Relaxed surfaces of Hf6AlN (R-3)

Miller indices refer to the conventional cell with roughly a = 8.4 Å, c = 7.6 Å. A slab's termination, or an adsorbate's site, needn't be the most stable one. Unless it was free, the lattice is the bulk crystal's, which may come from another functional.

A (3-2-12) slab (5 Al, 30 Hf and 5 N atoms), relaxed in r2SCAN:
40
Lattice="6.9811 0 0 1.5217 9.8663 0 0 0 24.1889" pbc="T T F"
N 6.178 2.162 7.466
Hf 5.603 4.295 7.67
Hf 4.261 8.578 7.707
Hf 6.779 0.065 7.806
Hf 1.257 2.794 7.813
Hf 2.64 5.673 7.794
Hf 4.103 1.54 7.855
Al 6.947 7.146 7.909
Hf 4.832 6.359 9.728
Al 1.95 0.769 9.822
Hf 2.185 7.888 9.794
Hf 6.183 2.306 9.887
Hf 3.33 3.558 9.917
Hf 7.545 5.04 9.912
N 2.711 5.707 9.938
Hf 6.194 9.185 9.851
Hf 4.138 1.543 12.023
Hf 8.354 9.859 11.98
Hf 1.219 2.761 12.08
Al 5.459 4.319 12.094
Hf 2.718 5.878 12.109
N 6.22 9.253 12.094
Hf 6.781 7.096 12.166
Hf 4.086 8.646 12.208
N 1.227 2.932 14.251
Hf 3.374 3.599 14.277
Hf 7.589 5.081 14.272
Hf 4.735 6.333 14.302
Hf 6.247 9.32 14.338
Hf 1.753 0.751 14.395
Al 1.988 7.87 14.366
Hf 6.087 2.28 14.461
Al 3.971 1.493 16.28
Hf 6.815 7.099 16.334
Hf 1.298 2.966 16.395
Hf 2.681 5.845 16.376
Hf 4.14 8.574 16.383
Hf 6.658 0.061 16.482
Hf 5.316 4.344 16.519
N 4.741 6.477 16.723

A (21-31) slab (8 Al, 48 Hf and 8 N atoms), relaxed in r2SCAN:
64
Lattice="10.8957 0 0 2.523 10.8901 0 0 0 25.2984" pbc="T T F"
N 1.689 3.081 8.042
Hf 11.681 4.747 8.652
Hf 0.687 1.508 8.819
Hf 6.364 4.599 8.817
Al 8.967 6.169 8.842
Hf 3.476 9.214 8.809
Hf 8.895 9.19 8.808
Hf 11.563 10.764 8.782
Hf 6.174 1.593 8.857
Hf 3.561 3.032 8.868
Hf 8.869 2.957 8.942
Al 3.529 6.191 8.939
Hf 6.175 7.708 8.948
Hf 11.639 7.763 8.949
Hf 6.189 10.717 8.863
N 5.223 9.248 10.139
N 10.662 9.29 10.115
Hf 1.705 0.005 11.237
Hf 7.119 0.002 11.235
Hf 9.935 4.543 11.198
Hf 4.504 4.603 11.245
Al 4.472 1.459 11.35
Al 9.889 1.469 11.346
Hf 1.731 6.094 11.312
Hf 7.171 6.09 11.348
Hf 1.785 2.995 11.44
Hf 7.187 2.994 11.422
Hf 4.232 7.775 11.449
Hf 9.698 7.771 11.41
Hf 7.004 9.248 11.48
Hf 12.434 9.27 11.46
N 11.66 4.592 12.609
N 6.232 4.573 12.689
Hf 2.764 1.39 13.85
Hf 2.515 10.807 13.819
Hf 7.981 10.785 13.839
Hf 8.193 1.394 13.888
Hf 5.211 6.17 13.858
Hf 10.704 6.171 13.876
Al 2.524 7.706 13.949
Hf 5.265 3.071 13.986
Hf 10.721 3.075 13.951
Al 8.003 7.696 13.953
Hf 2.492 4.562 14.053
Hf 7.956 4.622 14.1
Hf 5.29 9.161 14.062
Hf 10.773 9.163 14.063
N 4.296 10.807 15.159
N 9.752 10.765 15.184
Hf 6.253 1.403 16.35
Hf 0.821 1.457 16.35
Al 3.467 2.974 16.36
Hf 3.435 6.133 16.43
Hf 9.023 6.208 16.356
Hf 11.718 7.572 16.442
Hf 3.33 9.339 16.435
Al 8.924 2.997 16.456
Hf 11.528 4.566 16.481
Hf 6.309 7.657 16.479
Hf 8.851 9.291 16.517
Hf 6.043 10.841 16.49
Hf 11.52 10.865 16.49
Hf 6.211 4.418 16.647
N 5.306 6.084 17.257

A (0001) slab (10 Al, 60 Hf and 10 N atoms), relaxed in r2SCAN:
80
Lattice="8.3655 0 0 0 14.4894 0 0 0 27.6017" pbc="T T F"
N 8.342 0.004 8.043
Hf 7.746 1.804 8.729
Al 4.173 12.09 8.739
Hf 7.114 13.044 8.699
Hf 1.837 14.127 8.72
Hf 4.647 0.753 8.787
Hf 2.433 2.949 8.849
Hf 5.398 3.768 8.776
Al 0 4.82 8.812
Hf 0.507 7.871 8.814
Hf 3.563 8.831 8.833
Hf 6.637 10.018 8.755
Hf 1.295 10.873 8.82
Hf 3.108 5.913 8.861
Hf 5.894 6.972 8.851
N 4.179 2.445 10.063
N 0.005 9.635 10.051
Hf 2.843 1.114 11.243
Hf 5.971 1.932 11.245
Hf 4.63 10.269 11.228
Hf 7.899 11.462 11.223
Hf 5.519 13.387 11.241
Hf 0.434 3.008 11.302
Hf 3.729 4.227 11.296
Hf 6.582 5.362 11.274
Hf 1.36 6.099 11.289
Al 4.19 7.253 11.316
Hf 7.044 8.362 11.276
Hf 1.801 9.14 11.277
Hf 2.38 12.595 11.267
Al 8.36 14.483 11.296
N 8.363 4.828 12.531
N 4.187 12.075 12.482
Hf 5.967 11.565 13.735
Hf 3.742 13.864 13.739
Hf 6.602 0.504 13.802
Hf 1.347 1.277 13.827
Al 4.183 2.415 13.801
Hf 7.019 3.553 13.775
Hf 1.763 4.326 13.799
Hf 7.91 6.621 13.794
Hf 5.487 8.532 13.838
Al 0 9.66 13.801
Hf 2.879 10.787 13.763
Hf 0.455 12.699 13.808
Hf 4.623 5.456 13.862
Hf 2.399 7.755 13.867
N 0.003 0.001 15.071
N 4.178 7.244 15.119
Hf 4.636 0.603 16.305
Hf 7.931 1.822 16.299
Al 0.005 4.836 16.305
Hf 5.986 6.725 16.335
Hf 6.565 10.179 16.324
Hf 1.321 10.958 16.326
Al 4.175 12.067 16.286
Hf 7.006 13.221 16.312
Hf 1.783 13.957 16.327
Hf 2.394 2.898 16.357
Hf 5.522 3.716 16.359
Hf 2.846 5.932 16.361
Hf 0.466 7.857 16.378
Hf 3.736 9.05 16.374
N 4.186 2.384 17.539
N 8.361 9.685 17.551
Hf 5.257 13.406 18.74
Al 0 0.01 18.79
Hf 2.967 1.062 18.825
Hf 5.932 1.881 18.753
Hf 3.718 4.077 18.815
Hf 7.071 8.447 18.782
Hf 1.728 9.301 18.847
Hf 4.802 10.488 18.769
Hf 7.858 11.448 18.787
Hf 2.471 12.347 18.751
Hf 0.62 3.026 18.873
Hf 6.529 5.192 18.882
Hf 1.251 6.276 18.903
Al 4.193 7.229 18.863
N 0.023 4.826 19.558

A (21-31) slab (4 Al, 24 Hf and 4 N atoms), relaxed in r2SCAN with the first 16 atoms held:
32
Lattice="5.4479 0 0 2.523 10.8901 0 0 0 24.1619" pbc="T T F"
N 5.247 9.284 10.075
Hf 1.688 0.005 11.211
Hf 4.522 4.643 11.211
Hf 1.813 6.044 11.328
Al 4.473 1.488 11.362
Hf 4.208 7.822 11.396
Hf 1.81 2.971 11.513
Hf 6.947 9.224 11.513
N 6.222 4.583 12.649
Hf 5.186 6.194 13.786
Hf 2.572 10.832 13.786
Hf 2.788 1.343 13.902
Al 2.523 7.677 13.937
Hf 5.183 3.121 13.971
Hf 2.474 4.523 14.087
Hf 5.308 9.16 14.087
N 1.703 3.109 7.959
Hf 6.232 4.75 8.602
Hf 3.518 9.228 8.721
Hf 0.741 1.525 8.75
Hf 6.241 10.724 8.8
Hf 3.489 3.026 8.937
Al 3.536 6.201 8.886
Hf 6.255 7.75 8.959
N 4.273 10.785 15.211
Hf 0.74 1.471 16.344
Hf 3.503 6.209 16.334
Al 3.424 2.968 16.445
Hf 6.286 7.496 16.376
Hf 3.275 9.299 16.443
Hf 6.042 4.544 16.486
Hf 5.999 10.798 16.554

A (32-51) slab (14 Al, 84 Hf and 14 N atoms), relaxed in r2SCAN:
112
Lattice="10.8957 0 0 0.5731 17.2722 0 0 0 26.3631" pbc="T T F"
N 1.731 3.328 8.016
Hf 8.841 9.528 7.999
Hf 3.425 9.583 7.988
Hf 0.711 11.199 7.981
Hf 6.181 11.158 7.985
Hf 0.718 8.216 8.189
Hf 6.13 8.154 8.211
Hf 0.825 5.076 8.309
Al 9.02 6.588 8.322
Al 3.553 6.63 8.389
Hf 6.412 4.955 8.466
Hf 3.625 3.379 8.788
Hf 8.914 3.313 8.868
Hf 0.719 1.87 8.999
Hf 6.214 1.952 9.003
N 10.63 9.877 9.232
Hf 3.687 0.229 9.349
Hf 9.074 0.22 9.268
N 5.192 9.863 9.252
Hf 1.547 15.985 9.484
Hf 6.984 15.982 9.479
Hf 4.292 14.528 9.817
Hf 9.729 14.524 9.811
Hf 4.075 11.573 10.192
Hf 9.5 11.568 10.161
Al 1.436 12.982 10.178
Al 6.866 12.989 10.178
Hf 6.955 9.936 10.621
Hf 1.499 9.961 10.618
Hf 1.741 6.785 10.705
Hf 7.202 6.79 10.719
Hf 4.206 8.526 10.72
Hf 9.676 8.51 10.705
Hf 9.97 5.242 10.836
N 3.275 16.194 10.801
N 8.72 16.217 10.781
Hf 4.544 5.318 10.852
Hf 1.837 3.732 11.313
Hf 7.237 3.717 11.3
Al 4.488 2.202 11.51
Al 9.905 2.202 11.498
Hf 7.127 0.736 11.645
Hf 1.718 0.735 11.655
Hf 5.045 16.431 12.146
Hf 10.488 16.433 12.115
N 0.806 5.483 12.225
N 6.261 5.489 12.268
Hf 2.297 14.907 12.317
Hf 7.742 14.921 12.3
Hf 5.146 13.327 12.596
Hf 10.606 13.323 12.573
Hf 2.467 11.807 12.788
Hf 7.91 11.807 12.777
Hf 10.64 10.237 13.142
Hf 5.301 7.249 13.221
Hf 10.742 7.226 13.211
Al 2.523 8.743 13.182
Al 7.971 8.743 13.182
Hf 5.2 10.259 13.152
Hf 2.578 5.678 13.575
Hf 8.032 5.679 13.587
Hf 5.336 4.163 13.79
Hf 10.796 4.158 13.767
Hf 2.749 2.579 14.046
Hf 8.199 2.564 14.063
N 4.24 12.002 14.139
N 9.681 11.996 14.095
Hf 5.453 1.052 14.248
Hf 10.896 1.054 14.217
Hf 8.814 16.749 14.718
Hf 3.328 16.75 14.708
Al 0.558 15.283 14.853
Al 6.037 15.283 14.865
Hf 3.209 13.754 15.05
Hf 8.704 13.769 15.063
Hf 0.502 12.167 15.511
Hf 5.972 12.243 15.527
N 1.771 1.291 15.562
N 7.221 1.269 15.582
Hf 0.84 8.959 15.643
Hf 8.739 10.695 15.644
Hf 3.547 7.524 15.745
Hf 8.986 7.549 15.742
Hf 6.265 8.975 15.658
Hf 3.305 10.7 15.658
Al 3.61 4.503 16.185
Al 9.075 4.496 16.185
Hf 0.971 5.912 16.171
Hf 6.442 5.917 16.202
Hf 0.754 2.957 16.546
Hf 6.213 2.961 16.552
Hf 3.499 1.5 16.879
Hf 8.958 1.503 16.884
Hf 1.359 17.256 17.014
N 5.312 7.609 17.131
N 10.749 7.622 17.111
Hf 6.867 17.265 17.095
Hf 9.728 15.534 17.36
Hf 4.327 15.616 17.364
Hf 7.027 14.173 17.495
Hf 1.421 14.106 17.575
Hf 9.53 12.53 17.897
Al 1.493 10.856 17.974
Al 6.922 10.897 18.041
Hf 4.221 12.409 18.054
Hf 4.328 9.269 18.174
Hf 9.812 9.331 18.152
N 3.315 14.157 18.347
Hf 4.335 6.286 18.382
Hf 9.76 6.328 18.378
Hf 1.621 7.903 18.375
Hf 7.1 7.957 18.364

A (31-42) slab (12 Al, 72 Hf and 12 N atoms), relaxed in r2SCAN:
96
Lattice="10.8957 0 0 1.548 15.8023 0 0 0 25.6457" pbc="T T F"
Al 2.424 10.826 7.805
Hf 5.039 12.22 7.931
Hf 10.561 12.172 7.945
N 1.687 2.714 8.054
Hf 2.419 13.678 8.057
Hf 7.855 13.718 8.132
Hf 5.15 15.172 8.316
Hf 10.583 15.201 8.264
Hf 0.666 1.045 8.577
Hf 6.16 1.077 8.663
Hf 8.863 2.437 8.903
Hf 3.56 2.538 8.852
Hf 0.789 4.279 8.906
Hf 6.392 4.093 9.061
Al 8.975 5.684 9.294
N 9.672 13.527 9.329
Al 3.539 5.693 9.395
N 4.201 13.532 9.378
Hf 0.818 7.24 9.588
Hf 6.265 7.183 9.617
Hf 8.985 8.787 9.627
Hf 3.548 8.769 9.699
Hf 6.204 10.24 10.009
Hf 11.639 10.266 10
Hf 3.257 11.832 10.428
Hf 8.7 11.826 10.378
Hf 6.013 13.314 10.658
Hf 11.435 13.311 10.666
Hf 3.219 14.958 10.738
Hf 8.685 14.951 10.748
N 5.288 8.493 11.012
N 10.683 8.519 10.984
Al 4.449 0.58 11.082
Al 9.869 0.589 11.056
Hf 1.789 2.098 11.39
Hf 7.199 2.092 11.389
Hf 4.515 3.731 11.423
Hf 9.939 3.682 11.359
Hf 1.742 5.196 11.733
Hf 7.183 5.173 11.798
Hf 9.714 6.835 12.037
Hf 4.28 6.835 12.105
Hf 1.575 8.303 12.336
Hf 7.053 8.298 12.361
Hf 4.29 9.897 12.455
Hf 9.742 9.894 12.462
N 0.768 3.499 12.777
Al 1.537 11.383 12.845
Al 7.007 11.365 12.801
N 6.228 3.446 12.869
Hf 4.254 12.851 13.19
Hf 9.698 12.853 13.183
Hf 6.969 14.444 13.309
Hf 1.49 14.45 13.285
Hf 2.716 0.11 13.541
Hf 8.178 0.11 13.609
Hf 10.709 1.772 13.848
Hf 5.254 1.75 13.913
Hf 2.481 3.215 14.223
Hf 7.952 3.263 14.287
Hf 5.207 4.847 14.255
Hf 10.692 4.853 14.257
Al 2.547 6.365 14.564
Al 8.022 6.356 14.589
N 3.256 14.254 14.633
N 8.757 14.229 14.662
Hf 5.325 7.789 14.908
Hf 10.754 7.796 14.897
Hf 2.531 9.434 14.988
Hf 8.005 9.437 14.98
Hf 5.287 10.916 15.218
Hf 10.74 10.921 15.268
Hf 2.34 12.508 15.637
Hf 7.801 12.482 15.646
Hf 4.996 13.978 15.946
Hf 10.454 13.961 16.018
Hf 2.279 15.565 16.028
Hf 7.726 15.508 16.058
Al 3.457 1.252 16.251
N 4.343 9.215 16.268
N 9.768 9.22 16.316
Al 8.916 1.262 16.352
Hf 0.604 2.852 16.585
Hf 6.207 2.666 16.74
Hf 9.029 4.508 16.742
Hf 3.436 4.407 16.794
Hf 0.836 5.869 16.983
Hf 6.33 5.901 17.068
Hf 3.394 7.576 17.33
Hf 8.856 7.546 17.382
Hf 11.585 9.03 17.513
N 5.309 4.231 17.592
Hf 6.125 9.07 17.589
Hf 3.505 10.528 17.715
Hf 8.879 10.576 17.701
Al 6.12 11.922 17.841

A (4-2-23) slab (14 Al, 84 Hf and 14 N atoms), relaxed in r2SCAN:
112
Lattice="13.7367 0 0 2.0012 13.818 0 0 0 26.266" pbc="T T F"
Al 0.029 0.047 7.947
Hf 12.882 4.474 7.939
Hf 13.95 11.446 7.938
Hf 11.168 1.776 8.044
Hf 12.104 8.748 8.02
N 8.997 1.502 8.145
N 9.966 8.411 8.147
Hf 10.405 6.259 8.386
Hf 11.389 13.162 8.38
Hf 8.762 3.637 8.623
Hf 9.735 10.554 8.623
Hf 6.93 1.176 8.795
Hf 7.914 8.094 8.792
Hf 6.168 5.374 8.916
Hf 7.157 12.273 8.909
Al 4.468 2.906 9.339
Al 5.45 9.806 9.337
Hf 2.61 0.5 9.362
Hf 3.622 7.384 9.428
Hf 2.885 11.466 9.417
Hf 1.867 4.562 9.512
Hf 13.687 2.195 9.769
Hf 14.693 9.142 9.806
N 13.394 4.41 9.94
N 14.394 11.324 9.98
Hf 13.028 6.609 10.078
Hf 13.989 13.5 10.149
Hf 12.166 10.954 10.34
Hf 11.172 4.065 10.356
Hf 9.509 1.413 10.516
Hf 10.504 8.322 10.505
Al 8.635 5.826 10.688
Al 9.631 12.732 10.686
Hf 6.839 3.336 10.931
Hf 7.825 10.244 10.938
Hf 5.129 0.558 11.079
Hf 6.144 7.467 11.091
Hf 4.25 5.087 11.258
Hf 5.233 11.998 11.25
N 2.941 0.364 11.509
N 3.944 7.27 11.539
Hf 2.628 2.574 11.668
Hf 3.64 9.475 11.674
Hf 0.782 0.094 11.937
Hf 1.773 6.985 11.917
Hf 13.869 4.312 12.077
Hf 14.883 11.201 12.09
Al 12.975 8.7 12.341
Al 11.962 1.805 12.364
Hf 11.068 6.218 12.583
Hf 12.033 13.114 12.599
Hf 9.428 3.517 12.739
Hf 10.427 10.418 12.733
Hf 7.523 1.049 12.93
Hf 8.526 7.959 12.934
N 7.256 3.242 13.133
N 8.255 10.157 13.133
Hf 6.984 5.44 13.332
Hf 7.987 12.35 13.336
Hf 5.083 2.981 13.533
Hf 6.082 9.882 13.527
Hf 3.477 0.285 13.667
Hf 4.443 7.181 13.683
Al 2.536 4.699 13.925
Al 3.549 11.594 13.902
Hf 0.628 2.198 14.176
Hf 1.642 9.087 14.189
Hf 13.737 6.414 14.349
Hf 14.729 13.305 14.329
Hf 11.871 3.924 14.592
Hf 12.882 10.825 14.598
N 11.567 6.129 14.727
N 12.57 13.035 14.757
Hf 10.278 1.401 15.016
Hf 11.261 8.312 15.008
Hf 9.367 5.932 15.175
Hf 10.381 12.841 15.187
Hf 7.686 3.155 15.328
Hf 8.671 10.063 15.335
Al 5.879 0.667 15.58
Al 6.875 7.573 15.578
Hf 6.001 11.986 15.75
Hf 5.006 5.077 15.761
Hf 3.345 2.445 15.926
Hf 4.339 9.334 15.91
Hf 3.523 13.717 16.117
Hf 2.483 6.79 16.188
N 1.117 2.075 16.286
N 2.117 8.989 16.326
Hf 0.818 4.257 16.46
Hf 1.824 11.204 16.497
Hf 12.626 1.933 16.849
Hf 11.889 6.015 16.838
Hf 13.643 8.837 16.754
Al 10.061 3.593 16.929
Al 11.043 10.493 16.927
Hf 12.901 12.9 16.904
Hf 9.343 8.025 17.35
Hf 8.354 1.126 17.357
Hf 7.596 5.305 17.474
Hf 8.581 12.223 17.471
Hf 5.776 2.845 17.643
Hf 6.749 9.762 17.643
Hf 4.122 0.237 17.886
Hf 5.105 7.14 17.88
N 5.544 4.988 18.119
N 6.514 11.897 18.121
Hf 3.406 4.651 18.246
Hf 4.343 11.623 18.222
Hf 1.561 1.953 18.328
Hf 2.629 8.925 18.327
Al 15.481 13.352 18.319

A (12-32) slab (5 Al, 30 Hf and 5 N atoms), relaxed in r2SCAN:
40
Lattice="6.9811 0 0 -1.5217 9.8663 0 0 0 25.4412" pbc="T T F"
Hf 4.768 5.647 7.607
Hf -0.135 7.791 7.856
Hf 3.197 0.478 8.158
N 4.715 7.666 8.199
Al 5.475 2.724 8.479
Hf 0.63 4.966 8.519
Hf 2.629 7.525 8.895
Hf 4.696 9.662 9.123
Hf 1.224 2.037 9.765
Hf 3.325 4.353 9.873
Hf 5.235 6.798 10.326
N 1.196 4.154 10.456
Al 0.417 9.057 10.484
Hf 4.12 1.442 10.735
Hf 6.045 4.015 11.133
Hf 1.199 6.222 11.318
Hf 3.174 8.431 11.87
Hf 6.827 0.793 12.096
Hf 1.767 3.288 12.444
N 4.699 0.614 12.721
Al 3.938 5.547 12.721
Hf -0.873 7.806 12.997
Hf 2.57 0.435 13.345
Hf 4.702 2.662 13.572
Hf -0.304 4.872 14.123
Hf 1.83 7.079 14.308
Hf 3.755 9.652 14.706
Al 0.478 2.037 14.957
N -0.301 6.939 14.985
Hf 2.641 4.296 15.115
Hf 4.551 6.741 15.568
Hf -0.33 9.057 15.677
Hf 3.179 1.432 16.318
Hf 5.247 3.569 16.546
Hf 0.264 6.128 16.922
Al 2.4 8.37 16.962
N 3.161 3.428 17.242
Hf 6.2 0.749 17.284
Hf 1.03 3.303 17.585
Hf 3.107 5.446 17.834

A (32-51) slab (7 Al, 42 Hf and 7 N atoms), relaxed in r2SCAN with the first 19 atoms held:
56
Lattice="5.4479 0 0 0.5731 17.2722 0 0 0 26.2642" pbc="T T F"
Hf 1.81 3.728 11.486
Hf 1.688 0.75 11.63
Al 4.473 2.239 11.558
Hf 4.997 16.414 12.178
Hf 2.258 15.011 12.271
N 0.774 5.491 12.37
Hf 5.311 13.243 12.469
Hf 2.572 11.839 12.562
Hf 5.308 10.232 13.109
Al 2.523 8.743 13.182
Hf 5.186 7.254 13.254
Hf 2.474 5.646 13.801
Hf 5.183 4.243 13.894
N 4.272 11.995 13.993
Hf 2.788 2.474 14.092
Hf 0.049 1.071 14.185
Hf 3.358 16.735 14.733
Al 0.573 15.246 14.805
Hf 3.236 13.757 14.877
Hf 3.505 9.513 7.895
Hf 0.797 11.102 7.86
N 1.685 3.355 7.976
Hf 0.808 8.154 8.183
Hf 0.779 5.081 8.388
Al 3.533 6.591 8.431
Hf 3.486 3.395 8.921
Hf 0.726 1.885 8.974
N 5.261 9.831 9.178
Hf 3.699 0.206 9.295
Hf 1.56 15.997 9.422
Hf 4.309 14.545 9.816
Hf 4.135 11.561 10.001
Al 1.514 13.006 10.014
Hf 1.562 9.962 10.55
Hf 4.257 8.512 10.66
Hf 1.75 6.787 10.835
N 3.285 16.235 10.77
Hf 4.513 5.314 10.938
Hf 0.519 12.211 15.444
Hf 3.281 10.691 15.511
N 1.751 1.251 15.61
Hf 0.794 8.957 15.673
Hf 3.484 7.542 15.825
Al 3.529 4.479 16.367
Hf 0.896 5.942 16.367
Hf 0.702 2.927 16.556
Hf 3.457 1.412 16.969
Hf 1.315 17.222 17.035
N 5.236 7.699 17.201
Hf 4.335 15.423 17.237
Hf 1.552 14.167 17.407
Hf 4.077 12.525 17.786
Al 1.467 10.961 17.952
Hf 4.277 9.457 18.142
Hf 1.571 8.061 18.431
Hf 4.245 6.471 18.527

A (31-42) slab (6 Al, 36 Hf and 6 N atoms), relaxed in r2SCAN with the first 18 atoms held:
48
Lattice="5.4479 0 0 1.548 15.8023 0 0 0 25.6457" pbc="T T F"
Al 3.498 5.687 11.049
N 4.272 13.588 11.049
Hf 0.835 7.126 11.439
Hf 3.547 8.824 11.414
Hf 6.286 10.188 11.757
Hf 3.233 11.931 12.114
Hf 3.236 14.993 12.432
Hf 5.972 13.295 12.458
Al 4.473 0.629 12.823
N 5.247 8.53 12.823
Hf 1.81 2.068 13.213
Hf 4.522 3.766 13.188
Hf 1.813 5.13 13.532
Hf 4.208 6.873 13.888
Hf 1.499 8.237 14.232
Hf 4.211 9.935 14.207
N 0.774 3.473 14.597
Al 1.548 11.374 14.597
Al 5.33 0.2 7.793
Hf 2.613 1.492 7.854
Hf 5.418 3.035 8.01
Hf 2.705 4.518 8.3
Hf 5.166 6.276 8.692
Hf 2.507 7.538 8.909
Hf 5.423 9.21 9.05
N 1.742 2.834 9.299
Al 2.596 10.766 9.348
Hf 5.29 12.235 9.671
Hf 2.553 13.859 9.663
Hf 5.257 15.279 10.006
Hf 0.767 1.143 10.382
Hf 3.498 2.576 10.635
Hf 0.725 4.255 10.668
Hf 4.264 12.835 14.958
Hf 1.504 14.467 15.008
Hf 2.737 0.134 15.24
Hf 5.224 1.742 15.555
Hf 2.424 3.169 16.019
Hf 5.162 4.758 15.966
Al 2.484 6.287 16.269
N 3.286 14.28 16.31
Hf 2.525 9.515 16.747
Hf 5.222 7.735 16.754
Hf 5.296 11.016 17.151
Hf 2.358 12.698 17.471
N 4.342 9.293 17.625
Hf 5.108 14.149 17.566
Hf 2.443 15.661 17.66

A (0001) slab (5 Al, 30 Hf and 5 N atoms), relaxed in r2SCAN with the first 16 atoms held:
40
Lattice="8.3655 0 0 4.1827 7.2447 0 0 0 26.3748" pbc="T T F"
Hf 8.796 3.021 11.247
Hf 6.584 5.361 11.247
Hf 9.716 6.107 11.247
Al 0 0 11.281
Hf 2.832 1.138 11.314
Hf 5.964 1.884 11.314
Hf 3.752 4.223 11.314
N 4.183 2.415 12.541
Hf 4.613 0.607 13.768
Hf 7.935 1.808 13.834
Hf 2.401 2.946 13.768
Hf 5.534 3.692 13.768
Al 8.365 4.83 13.801
Hf 11.197 5.968 13.834
Hf 5.964 6.713 13.834
N 0 0 15.061
N 0 0 8.027
Hf 6.519 0.36 8.736
Hf 1.235 1.419 8.736
Al 4.183 2.415 8.747
Hf 4.794 5.466 8.736
Hf 7.122 3.562 8.791
Hf 10.085 4.387 8.791
Hf 7.889 6.54 8.791
N 8.365 4.83 10.068
Hf 6.582 0.522 16.332
Hf 1.344 1.284 16.332
Al 4.183 2.415 16.319
Hf 4.622 5.439 16.332
Hf 7.037 3.53 16.356
Hf 10.155 4.329 16.356
Hf 7.904 6.63 16.356
N 8.365 4.83 17.58
Al 0 0 18.779
Hf 3.063 1.088 18.77
Hf 5.892 2.109 18.77
Hf 8.858 3.078 18.805
Hf 3.593 4.048 18.77
Hf 6.603 5.279 18.805
Hf 9.636 6.132 18.805

A (14-50) slab (7 Al, 42 Hf and 7 N atoms), relaxed in r2SCAN:
56
Lattice="7.561 0 0 2.5203 12.7785 0 0 0 24.8558" pbc="T T F"
Hf 5.068 9.098 7.578
Hf 0.174 0.012 7.741
Hf 7.539 5.866 7.657
N 6.332 7.512 7.691
Hf 2.789 1.687 7.834
Hf 5.21 3.693 7.937
Hf 7.733 11.219 7.89
Al 2.528 7.416 8.01
Hf 2.524 4.595 9.134
Hf 5.033 6.514 9.227
Hf 7.589 8.479 9.197
Al 7.676 2.72 9.264
N 3.866 2.759 9.283
Hf 2.605 10.062 9.271
Hf 5.179 11.801 9.284
Hf 5.171 0.918 9.455
Hf 0.096 0.013 10.716
Hf 7.582 5.416 10.749
Hf 2.571 1.944 10.924
Hf 4.991 3.882 10.857
Hf 2.561 7.212 10.899
N 3.829 10.927 10.89
Al 7.623 10.966 10.877
Hf 5.052 9.104 10.965
Hf 7.554 2.638 12.341
Hf 7.606 8.237 12.308
N 1.26 6.389 12.428
Al 5.041 6.389 12.428
Hf 5.026 12.024 12.393
Hf 5.056 0.754 12.462
Hf 2.476 4.542 12.548
Hf 2.527 10.14 12.514
Hf 5.029 3.674 13.89
Hf 7.511 10.834 13.931
Al 2.458 1.813 13.979
N 6.252 1.851 13.966
Hf 7.521 5.567 13.957
Hf 5.091 8.897 13.999
Hf 2.499 7.362 14.107
Hf 9.986 12.765 14.14
Hf 4.91 11.86 15.401
Hf 4.902 0.977 15.572
Hf 7.476 2.716 15.585
Hf 5.049 6.265 15.629
N 6.216 10.019 15.573
Al 2.405 10.058 15.592
Hf 2.492 4.299 15.659
Hf 7.557 8.184 15.722
Al 7.554 5.363 16.846
Hf 4.871 9.085 16.919
Hf 2.348 1.559 16.965
Hf 7.292 11.091 17.022
Hf 9.907 12.766 17.114
N 3.75 5.266 17.165
Hf 2.542 6.912 17.198
Hf 5.013 3.681 17.278

A (10-11) slab (3 Al, 18 Hf and 3 N atoms), relaxed in r2SCAN with the first 10 atoms held:
24
Lattice="5.4479 0 0 -0.975 5.3599 0 0 0 29.8485" pbc="T T F"
Hf 0.713 2.963 11.886
Al 3.498 4.192 12.731
Hf 1.81 0.06 13.576
Hf 4.522 1.671 14.114
Hf 1.813 2.844 14.89
N 0.774 0.928 15.347
Hf 4.208 4.371 15.803
Hf 2.474 0.184 16.579
Hf -0.262 1.795 17.117
Al 2.523 3.023 17.962
Al 5.236 0.147 7.868
Hf 2.543 1.319 8.314
Hf -0.065 2.841 8.923
Hf 2.651 4.081 9.693
N 1.687 2.098 10.099
Hf 0.721 0.146 10.6
Hf 3.462 1.428 11.294
Hf -0.187 4.302 18.77
Hf 3.493 0.445 19.389
Hf 0.809 1.755 20.159
N 4.303 5.156 20.579
Hf 3.391 3.161 20.938
Hf 0.611 4.425 21.696
Hf 4.381 0.551 22.275

A (31-42) slab (6 Al, 36 Hf and 6 N atoms), relaxed in r2SCAN with the first 20 atoms held:
48
Lattice="5.4479 0 0 1.548 15.8023 0 0 0 25.2805" pbc="T T F"
Hf 5.972 13.295 10.683
Hf 3.236 14.993 10.658
Al 4.473 0.629 11.049
N 5.247 8.53 11.049
Hf 1.81 2.068 11.439
Hf 4.522 3.766 11.414
Hf 1.813 5.13 11.757
Hf 4.208 6.873 12.114
Hf 4.211 9.935 12.432
Hf 1.499 8.237 12.458
N 0.774 3.473 12.823
Al 1.548 11.374 12.823
Hf 4.333 12.813 13.213
Hf 1.597 14.511 13.188
Hf 2.788 0.072 13.532
Hf 5.183 1.815 13.888
Hf 2.474 3.179 14.232
Hf 5.186 4.877 14.207
Al 2.523 6.316 14.597
N 3.297 14.217 14.597
Al 2.403 10.86 7.78
Hf 5.102 12.165 7.883
N 1.665 2.771 7.982
Hf 2.455 13.679 8.016
Hf 5.194 15.175 8.262
Hf 0.702 1.073 8.488
Hf 3.467 2.552 8.898
Hf 0.764 4.307 8.877
N 4.238 13.54 9.311
Al 3.525 5.725 9.375
Hf 0.844 7.257 9.657
Hf 3.545 8.824 9.675
Hf 6.24 10.242 10.031
Hf 3.251 11.89 10.418
Hf 5.271 7.755 14.966
Hf 2.503 9.418 15.001
Hf 5.267 10.875 15.298
Hf 2.34 12.496 15.572
Hf 4.979 13.971 16.002
Hf 2.271 15.578 15.968
Al 3.421 1.248 16.302
N 4.265 9.171 16.319
Hf 0.584 2.802 16.607
Hf 3.508 4.497 16.721
Hf 0.844 5.776 16.956
Hf 3.318 7.521 17.405
Hf 6.075 8.953 17.573
Hf 3.401 10.507 17.681
